Relaxed structures from a DFT study of Sb on Si's site at the perfect 60° dislocation in Si (Fd-3m)

They can include metastable forms and reference structures, such as a clean host or a free molecule. Learned potentials proposed many of the starting structures, and made any amorphous part.

The defect in the dipole's cell (SbSi575, charge +1), relaxed in r2SCAN:
576
Lattice="18.2425 -18.9558 -1.0481 21.6862 18.9558 0.6063 0 0 15.3992" pbc="T T T"
Si 23.813 -0.4 -0.184
Si 25.951 0.448 -0.195
Si 17.622 -2.762 -0.062
Si 19.824 -16.201 0.009
Si 22.109 -15.404 0.021
Si 20.043 -6.723 0.05
Si 22.253 -5.927 0.047
Si 15.473 -3.598 0.006
Si 22.09 -3.562 -0.036
Si 24.295 -2.738 -0.017
Si 15.502 -15.415 0.067
Si 15.643 -13.068 0.135
Si 22.27 -13.037 0.07
Si 24.544 -12.278 0.111
Si 17.848 -12.244 0.088
Si 17.889 -9.887 0.106
Si 24.582 -9.886 0.107
Si 20.099 -9.085 0.081
Si 13.497 -6.832 0.145
Si 26.808 -6.676 0.118
Si 15.638 -5.95 0.086
Si 28.857 -3.397 0.119
Si 11.298 -3.179 0.142
Si 13.539 -9.149 0.175
Si 26.837 -9.096 0.166
Si 29.065 -5.818 0.18
Si 11.34 -9.878 0.342
Si 10.892 -0.931 0.331
Sb 31.484 -2.612 0.359
Si 32.282 -0.103 0.449
Si 9.127 -6.142 0.482
Si 38.803 -0.425 0.511
Si 34.577 0.438 0.516
Si 6.913 -6.782 0.604
Si 9.144 -3.856 0.587
Si 34.97 2.771 0.73
Si 4.993 -2.747 0.755
Si 30.788 3.853 0.901
Si 33.024 6.772 0.88
Si 5.437 -0.412 0.968
Si 7.711 0.309 1.038
Si 1.152 0.412 0.972
Si 30.807 6.138 1.002
Si 29.041 0.913 1.15
Si 8.401 2.618 1.133
Si 28.596 9.869 1.141
Si 28.635 3.164 1.339
Si 10.842 3.287 1.341
Si 10.84 5.74 1.295
Si 26.437 6.819 1.338
Si 13.087 9.056 1.313
Si 26.398 9.137 1.308
Si 24.305 13.067 1.348
Si 17.677 5.909 1.432
Si 24.295 5.937 1.395
Si 13.093 6.63 1.359
Si 19.888 6.706 1.431
Si 19.839 9.069 1.4
Si 15.344 9.853 1.373
Si 22.049 9.875 1.376
Si 15.401 12.249 1.37
Si 22.1 12.234 1.394
Si 17.674 13.012 1.411
Si 24.462 15.418 1.417
Si 15.621 2.723 1.495
Si 22.306 2.748 1.542
Si 17.829 3.544 1.514
Si 24.455 3.584 1.475
Si 17.845 15.378 1.461
Si 20.129 16.188 1.474
Si 13.973 -0.458 1.674
Si 20.534 -0.414 1.726
Si 16.112 0.387 1.662
Si 22.709 0.406 1.734
Si 27.171 -0.285 1.754
Si 18.764 -15.397 1.947
Si 18.748 -3.569 1.88
Si 14.374 -2.808 1.926
Si 20.931 -2.761 1.869
Si 16.528 -16.232 1.972
Si 18.93 -13.037 2.003
Si 21.168 -12.239 1.997
Si 21.214 -9.872 2.006
Si 16.794 -9.096 2.037
Si 23.452 -9.086 2.023
Si 16.734 -6.744 2.012
Si 23.408 -6.706 1.986
Si 18.918 -5.929 1.967
Si 25.641 -5.891 2.025
Si 12.362 -3.907 2.046
Si 25.5 -3.507 1.95
Si 27.727 -2.605 2.032
Si 14.578 -12.257 2.069
Si 14.61 -9.921 2.096
Si 27.97 -9.927 2.112
Si 30.222 -6.628 2.143
Si 12.434 -6.189 2.123
Si 10.236 -9.161 2.306
Si 32.527 -5.92 2.255
Si 31.153 0.755 2.301
Si 10.229 -6.861 2.367
Si 32.732 -3.552 2.43
Si 35.041 -2.757 2.362
Si 35.521 -0.419 2.45
Si 8.126 -2.951 2.547
Si 37.789 0.384 2.459
Si 5.865 -5.963 2.552
Si 5.94 -3.637 2.648
Si 33.959 3.624 2.676
Si 10.846 -0.899 2.775
Si 31.747 2.973 2.78
Si 34.057 5.953 2.777
Si 2.194 -0.399 2.898
Si 4.482 0.405 2.936
Si 8.569 -0.67 2.959
Si 4.954 2.742 2.994
Si 29.714 6.833 2.978
Si 29.696 9.136 3.037
Si 7.3 3.462 3.06
Si 7.418 5.853 3.093
Si 27.55 6.05 3.243
Si 9.707 6.593 3.197
Si 11.961 9.892 3.22
Si 25.309 9.935 3.226
Si 12.149 2.623 3.322
Si 14.286 5.874 3.305
Si 16.521 6.687 3.344
Si 23.19 6.727 3.319
Si 16.485 9.066 3.309
Si 23.138 9.081 3.294
Si 18.724 9.854 3.325
Si 18.78 12.222 3.336
Si 25.346 12.261 3.259
Si 21.019 13.026 3.33
Si 25.555 2.8 3.418
Si 14.395 3.491 3.384
Si 21.173 3.557 3.447
Si 27.643 3.724 3.372
Si 21.007 5.915 3.362
Si 21.197 15.386 3.389
Si 23.439 16.219 3.371
Si 12.689 0.304 3.502
Si 18.991 2.746 3.461
Si 17.219 -0.425 3.63
Si 19.381 0.4 3.623
Si 23.918 -0.39 3.682
Si 26.084 0.491 3.687
Si 22.092 -3.557 3.817
Si 17.63 -2.767 3.795
Si 24.302 -2.739 3.847
Si 19.826 -16.196 3.861
Si 15.471 -15.427 3.903
Si 22.108 -15.395 3.871
Si 22.271 -13.029 3.92
Si 17.841 -12.25 3.936
Si 20.098 -9.086 3.93
Si 20.043 -6.721 3.897
Si 15.638 -5.956 3.942
Si 22.255 -5.924 3.898
Si 15.484 -3.602 3.852
Si 11.22 -2.999 3.856
Si 15.631 -13.073 3.973
Si 24.545 -12.269 3.959
Si 17.886 -9.89 3.955
Si 24.589 -9.877 3.956
Si 26.845 -9.08 4.016
Si 13.51 -6.871 4.05
Si 26.83 -6.655 3.97
Si 29.082 -5.77 4.035
Si 29.072 -3.323 3.983
Si 13.543 -9.18 4.055
Si 11.337 -9.9 4.199
Si 31.5 -2.629 4.227
Si 32.075 -0.294 4.211
Si 9.136 -6.096 4.319
Si 34.415 0.419 4.332
Si 6.923 -6.755 4.446
Si 9.136 -3.798 4.411
Si 38.818 -0.43 4.371
Si 5.018 -2.748 4.621
Si 34.928 2.743 4.565
Si 33.015 6.749 4.74
Si 1.143 0.419 4.819
Si 30.795 3.804 4.787
Si 5.539 -0.423 4.858
Si 30.799 6.099 4.869
Si 7.882 0.288 4.976
Si 8.434 2.624 4.993
Si 28.599 9.893 4.985
Si 26.424 6.858 5.132
Si 26.394 9.169 5.128
Si 10.857 3.295 5.2
Si 10.847 5.744 5.15
Si 24.296 5.943 5.239
Si 13.097 6.631 5.21
Si 13.088 9.055 5.167
Si 15.348 9.844 5.23
Si 22.05 9.875 5.227
Si 15.403 12.232 5.238
Si 22.102 12.235 5.247
Si 24.311 13.062 5.21
Si 15.61 2.723 5.342
Si 28.714 2.988 5.326
Si 24.445 3.589 5.33
Si 17.674 5.905 5.284
Si 19.887 6.703 5.284
Si 19.839 9.068 5.252
Si 17.674 13.008 5.265
Si 17.862 15.374 5.331
Si 24.477 15.417 5.281
Si 20.138 16.184 5.329
Si 22.299 2.753 5.385
Si 17.825 3.538 5.365
Si 13.841 -0.503 5.497
Si 16.007 0.375 5.497
Si 20.546 -0.415 5.557
Si 22.709 0.411 5.55
Si 18.752 -3.573 5.734
Si 20.933 -2.762 5.721
Si 27.245 -0.316 5.677
Si 16.509 -16.231 5.813
Si 18.753 -15.401 5.795
Si 21.165 -12.241 5.848
Si 23.41 -6.707 5.835
Si 18.925 -5.931 5.818
Si 12.29 -3.738 5.809
Si 25.533 -3.51 5.795
Si 14.375 -2.811 5.763
Si 18.925 -13.041 5.852
Si 14.594 -12.273 5.924
Si 21.213 -9.873 5.856
Si 16.799 -9.095 5.888
Si 23.452 -9.087 5.873
Si 16.742 -6.741 5.863
Si 12.385 -6.063 5.939
Si 25.644 -5.893 5.875
Si 27.78 -2.636 5.858
Si 14.628 -9.948 5.956
Si 27.973 -9.92 5.96
Si 30.228 -6.617 5.985
Si 10.239 -9.142 6.147
Si 32.517 -5.874 6.091
Si 32.648 -3.48 6.141
Si 10.22 -6.84 6.207
Si 34.995 -2.753 6.193
Si 31.37 0.662 6.225
Si 35.471 -0.416 6.25
Si 37.759 0.388 6.287
Si 5.883 -5.957 6.407
Si 8.188 -2.951 6.42
Si 29.091 0.886 6.402
Si 5.985 -3.628 6.512
Si 34.001 3.629 6.537
Si 31.815 2.943 6.639
Si 34.073 5.955 6.632
Si 2.176 -0.395 6.729
Si 4.444 0.417 6.747
Si 4.954 2.748 6.836
Si 29.704 6.857 6.82
Si 8.771 -0.727 6.916
Si 7.301 3.479 6.9
Si 7.418 5.865 6.938
Si 29.699 9.156 6.879
Si 9.708 6.603 7.045
Si 27.57 3.895 7.136
Si 27.501 6.177 7.06
Si 23.144 9.083 7.145
Si 11.962 9.902 7.07
Si 25.327 9.91 7.086
Si 25.364 12.247 7.115
Si 12.151 2.591 7.18
Si 14.392 3.481 7.237
Si 14.283 5.866 7.158
Si 21.015 5.913 7.213
Si 16.518 6.679 7.197
Si 23.199 6.73 7.169
Si 16.484 9.057 7.162
Si 18.721 9.851 7.176
Si 18.777 12.219 7.188
Si 21.015 13.022 7.181
Si 21.195 15.382 7.242
Si 23.428 16.224 7.215
Si 18.994 2.745 7.311
Si 25.558 2.795 7.254
Si 21.178 3.553 7.3
Si 17.217 -0.42 7.445
Si 12.752 0.278 7.425
Si 23.818 -0.402 7.516
Si 19.393 0.399 7.452
Si 25.957 0.445 7.505
Si 17.619 -2.762 7.638
Si 19.825 -16.2 7.708
Si 22.11 -15.402 7.721
Si 20.043 -6.724 7.749
Si 22.254 -5.927 7.747
Si 15.472 -3.598 7.706
Si 22.099 -3.562 7.664
Si 24.307 -2.739 7.683
Si 15.484 -15.43 7.766
Si 15.636 -13.079 7.834
Si 22.273 -13.034 7.77
Si 24.547 -12.272 7.81
Si 17.842 -12.249 7.788
Si 17.887 -9.89 7.806
Si 24.591 -9.877 7.807
Si 20.098 -9.086 7.781
Si 13.497 -6.832 7.844
Si 26.839 -6.651 7.819
Si 15.638 -5.95 7.786
Si 29.092 -3.307 7.835
Si 11.298 -3.179 7.842
Si 13.538 -9.149 7.874
Si 26.847 -9.077 7.865
Si 29.092 -5.76 7.883
Si 11.339 -9.878 8.042
Si 31.535 -2.628 8.049
Si 10.892 -0.931 8.031
Si 32.233 -0.32 8.143
Si 9.127 -6.141 8.182
Si 38.802 -0.425 8.21
Si 34.508 0.402 8.215
Si 6.912 -6.78 8.304
Si 9.143 -3.856 8.287
Si 34.95 2.737 8.428
Si 4.996 -2.746 8.455
Si 30.792 3.846 8.598
Si 33.024 6.773 8.579
Si 5.439 -0.411 8.668
Si 7.713 0.309 8.738
Si 1.152 0.412 8.672
Si 30.809 6.132 8.701
Si 29.043 0.917 8.848
Si 8.402 2.619 8.832
Si 28.595 9.871 8.841
Si 28.638 3.165 9.038
Si 10.842 3.287 9.041
Si 10.841 5.741 8.995
Si 26.436 6.819 9.037
Si 13.088 9.056 9.012
Si 26.397 9.137 9.008
Si 24.306 13.066 9.048
Si 17.679 5.906 9.132
Si 24.295 5.937 9.094
Si 13.094 6.63 9.058
Si 19.889 6.705 9.13
Si 19.84 9.068 9.1
Si 15.344 9.856 9.072
Si 22.05 9.874 9.075
Si 22.101 12.233 9.094
Si 15.394 12.251 9.07
Si 17.668 13.017 9.111
Si 24.466 15.417 9.117
Si 15.621 2.723 9.194
Si 22.307 2.748 9.241
Si 17.829 3.542 9.214
Si 24.455 3.584 9.172
Si 17.841 15.386 9.161
Si 20.126 16.188 9.174
Si 13.973 -0.458 9.373
Si 20.534 -0.414 9.424
Si 16.112 0.386 9.362
Si 22.71 0.406 9.431
Si 27.182 -0.291 9.452
Si 18.76 -15.398 9.645
Si 18.747 -3.57 9.577
Si 25.535 -3.501 9.638
Si 14.373 -2.808 9.626
Si 20.93 -2.762 9.563
Si 16.524 -16.235 9.668
Si 18.929 -13.038 9.701
Si 21.168 -12.238 9.695
Si 21.216 -9.871 9.705
Si 16.793 -9.098 9.736
Si 23.454 -9.083 9.721
Si 16.733 -6.745 9.711
Si 23.413 -6.703 9.683
Si 18.917 -5.929 9.665
Si 25.647 -5.886 9.718
Si 12.362 -3.908 9.746
Si 27.776 -2.607 9.691
Si 14.576 -12.26 9.767
Si 14.609 -9.923 9.795
Si 27.972 -9.925 9.808
Si 30.228 -6.625 9.829
Si 12.434 -6.189 9.822
Si 32.518 -5.885 9.939
Si 10.235 -9.161 10.005
Si 32.647 -3.496 9.964
Si 34.995 -2.759 10.043
Si 31.168 0.719 9.961
Si 10.229 -6.861 10.067
Si 35.51 -0.429 10.132
Si 8.126 -2.951 10.247
Si 37.778 0.383 10.153
Si 5.865 -5.962 10.252
Si 5.941 -3.636 10.349
Si 33.956 3.619 10.369
Si 10.846 -0.899 10.475
Si 31.752 2.942 10.464
Si 34.056 5.949 10.475
Si 2.196 -0.399 10.596
Si 4.483 0.405 10.636
Si 8.569 -0.67 10.659
Si 4.955 2.742 10.693
Si 29.713 6.834 10.674
Si 29.696 9.136 10.736
Si 7.301 3.463 10.759
Si 7.419 5.854 10.792
Si 27.549 6.051 10.942
Si 9.708 6.595 10.896
Si 11.961 9.897 10.917
Si 25.309 9.935 10.926
Si 12.149 2.622 11.021
Si 14.286 5.873 11.004
Si 16.522 6.684 11.042
Si 23.19 6.726 11.018
Si 16.486 9.062 11.003
Si 23.138 9.08 10.994
Si 18.724 9.854 11.023
Si 18.779 12.222 11.031
Si 25.346 12.261 10.959
Si 21.019 13.025 11.029
Si 25.554 2.801 11.115
Si 14.395 3.491 11.083
Si 21.173 3.556 11.146
Si 27.642 3.725 11.069
Si 21.007 5.914 11.062
Si 21.202 15.386 11.084
Si 23.442 16.219 11.069
Si 12.689 0.304 11.202
Si 18.991 2.746 11.161
Si 17.218 -0.425 11.329
Si 19.381 0.399 11.321
Si 23.917 -0.389 11.379
Si 26.084 0.492 11.376
Si 22.091 -3.558 11.508
Si 17.63 -2.768 11.493
Si 24.301 -2.739 11.522
Si 19.826 -16.196 11.558
Si 15.471 -15.428 11.6
Si 22.107 -15.395 11.569
Si 22.271 -13.03 11.618
Si 17.841 -12.25 11.634
Si 20.098 -9.086 11.628
Si 20.043 -6.722 11.595
Si 15.638 -5.956 11.641
Si 22.254 -5.925 11.592
Si 15.484 -3.602 11.55
Si 11.22 -2.999 11.556
Si 15.631 -13.074 11.671
Si 24.544 -12.269 11.657
Si 17.886 -9.89 11.654
Si 24.588 -9.877 11.654
Si 26.844 -9.081 11.712
Si 13.51 -6.872 11.749
Si 26.83 -6.657 11.664
Si 29.081 -5.771 11.721
Si 29.069 -3.324 11.668
Si 13.542 -9.181 11.753
Si 11.336 -9.901 11.897
Si 31.498 -2.63 11.851
Si 32.073 -0.296 11.895
Si 9.136 -6.096 12.019
Si 34.414 0.417 12.017
Si 6.923 -6.755 12.145
Si 9.136 -3.798 12.112
Si 38.817 -0.431 12.061
Si 5.018 -2.748 12.322
Si 34.928 2.742 12.258
Si 33.014 6.746 12.436
Si 1.143 0.419 12.515
Si 30.793 3.797 12.465
Si 5.539 -0.423 12.558
Si 30.798 6.095 12.561
Si 7.882 0.288 12.676
Si 8.434 2.624 12.693
Si 28.599 9.893 12.684
Si 10.846 5.744 12.848
Si 26.424 6.858 12.832
Si 26.394 9.169 12.828
Si 10.857 3.295 12.899
Si 24.296 5.943 12.939
Si 13.097 6.63 12.909
Si 13.088 9.054 12.86
Si 15.347 9.844 12.919
Si 22.05 9.875 12.926
Si 15.402 12.233 12.907
Si 22.101 12.235 12.945
Si 24.311 13.062 12.91
Si 15.61 2.723 13.042
Si 28.712 2.988 13.025
Si 24.444 3.589 13.027
Si 17.674 5.905 12.983
Si 19.887 6.703 12.983
Si 19.839 9.068 12.95
Si 17.673 13.008 12.959
Si 17.858 15.374 12.995
Si 24.477 15.417 12.981
Si 20.135 16.184 13.017
Si 22.298 2.754 13.084
Si 17.825 3.538 13.065
Si 13.842 -0.504 13.196
Si 16.008 0.375 13.197
Si 22.707 0.411 13.247
Si 20.545 -0.415 13.256
Si 18.753 -3.573 13.432
Si 20.934 -2.762 13.415
Si 27.234 -0.309 13.372
Si 16.512 -16.228 13.509
Si 18.755 -15.401 13.493
Si 21.164 -12.243 13.546
Si 23.402 -6.712 13.532
Si 18.926 -5.93 13.517
Si 12.29 -3.739 13.509
Si 25.492 -3.52 13.48
Si 14.376 -2.812 13.463
Si 27.723 -2.64 13.508
Si 18.925 -13.041 13.551
Si 14.596 -12.271 13.622
Si 21.211 -9.875 13.555
Si 16.8 -9.094 13.586
Si 23.449 -9.091 13.57
Si 16.743 -6.74 13.562
Si 12.386 -6.063 13.638
Si 25.635 -5.901 13.566
Si 14.628 -9.946 13.655
Si 27.97 -9.923 13.657
Si 30.222 -6.624 13.67
Si 32.721 -3.535 13.684
Si 10.239 -9.143 13.845
Si 32.524 -5.91 13.775
Si 10.22 -6.841 13.906
Si 35.032 -2.754 13.876
Si 35.48 -0.411 13.933
Si 31.364 0.697 13.888
Si 37.768 0.388 13.981
Si 5.883 -5.958 14.107
Si 8.187 -2.951 14.12
Si 29.086 0.883 14.104
Si 5.984 -3.628 14.212
Si 34.007 3.633 14.231
Si 31.814 2.971 14.333
Si 34.075 5.959 14.33
Si 2.174 -0.395 14.427
Si 4.442 0.416 14.446
Si 4.953 2.747 14.535
Si 29.705 6.854 14.515
Si 8.77 -0.727 14.616
Si 7.3 3.477 14.599
Si 7.417 5.864 14.637
Si 29.7 9.153 14.577
Si 9.707 6.6 14.744
Si 27.569 3.894 14.835
Si 27.501 6.177 14.759
Si 23.143 9.083 14.844
Si 11.961 9.896 14.766
Si 25.327 9.91 14.786
Si 25.364 12.247 14.815
Si 12.151 2.591 14.88
Si 14.392 3.481 14.937
Si 14.282 5.866 14.857
Si 21.015 5.913 14.913
Si 16.517 6.682 14.895
Si 23.198 6.73 14.869
Si 16.483 9.062 14.857
Si 18.72 9.851 14.874
Si 18.777 12.219 14.882
Si 21.014 13.023 14.879
Si 21.189 15.383 14.935
Si 23.424 16.224 14.913
Si 18.994 2.746 15.011
Si 25.555 2.799 14.954
Si 21.178 3.553 15
Si 17.217 -0.42 15.145
Si 12.752 0.278 15.125
Si 19.393 0.399 15.152
